Relaxed structures: Fm-3m VH2(111) on P3121 GeO2(10-11)

5 cells of VH2(111) on 1 of GeO2(10-11), with [1-21] along [1-210]; the film is strained by −3.8% and −4.2% in the plane and +2.4% along its normal. The learned potential PET-MAD placed the film on the substrate, for up to three pairs of terminations. DFT then relaxed up to 6 Å on each side of the interface, with the rest of the substrate held and the rest of the film rigid, and the same atoms of each slab alone.

The strained slab of Fm-3m VH2(111) alone (40 H and 20 V atoms), relaxed in r2SCAN+rVV10:
60
Lattice="4.9275 0 0 -2.4637 7.081 0 0 0 22.4" pbc="T T F"
H 3.141 0.626 6.582
H 0.677 2.043 6.582
H 3.141 3.459 6.582
H 0.677 4.875 6.582
H -1.786 6.291 6.583
V 1.501 0.626 7.475
V 3.965 2.042 7.475
V 1.501 3.458 7.476
V -0.963 4.875 7.476
V 1.501 6.291 7.476
H -0.139 0.626 8.107
H 2.325 2.042 8.108
H -0.139 3.458 8.108
H 2.325 4.874 8.108
H -0.139 6.291 8.108
H 1.499 0.624 9.253
H 3.963 2.04 9.253
H 1.499 3.456 9.253
H -0.964 4.873 9.254
H 1.499 6.289 9.253
V -0.141 0.624 9.953
V 2.323 2.04 9.953
V -0.141 3.456 9.953
V 2.323 4.872 9.953
V -0.141 6.288 9.953
H 3.147 0.624 10.619
H 0.683 2.04 10.619
H 3.147 3.456 10.619
H 0.683 4.872 10.619
H -1.781 6.289 10.619
H -0.145 0.621 11.774
H 2.319 2.037 11.774
H -0.145 3.453 11.774
H 2.319 4.87 11.774
H -0.145 6.286 11.774
V 3.144 0.623 12.429
V 0.68 2.039 12.429
V 3.144 3.455 12.429
V 0.68 4.871 12.429
V -1.784 6.288 12.429
H 1.503 0.62 13.102
H 3.966 2.036 13.102
H 1.503 3.453 13.102
H -0.961 4.869 13.102
H 1.503 6.285 13.102
H 3.141 0.614 14.244
H 0.677 2.03 14.244
H 3.141 3.446 14.244
H 0.678 4.863 14.244
H -1.786 6.279 14.244
V 1.501 0.614 14.864
V 3.965 2.03 14.864
V 1.501 3.446 14.864
V -0.963 4.862 14.864
V 1.501 6.279 14.864
H -0.142 0.612 15.717
H 2.322 2.029 15.717
H -0.142 3.445 15.717
H 2.322 4.861 15.717
H -0.142 6.277 15.717
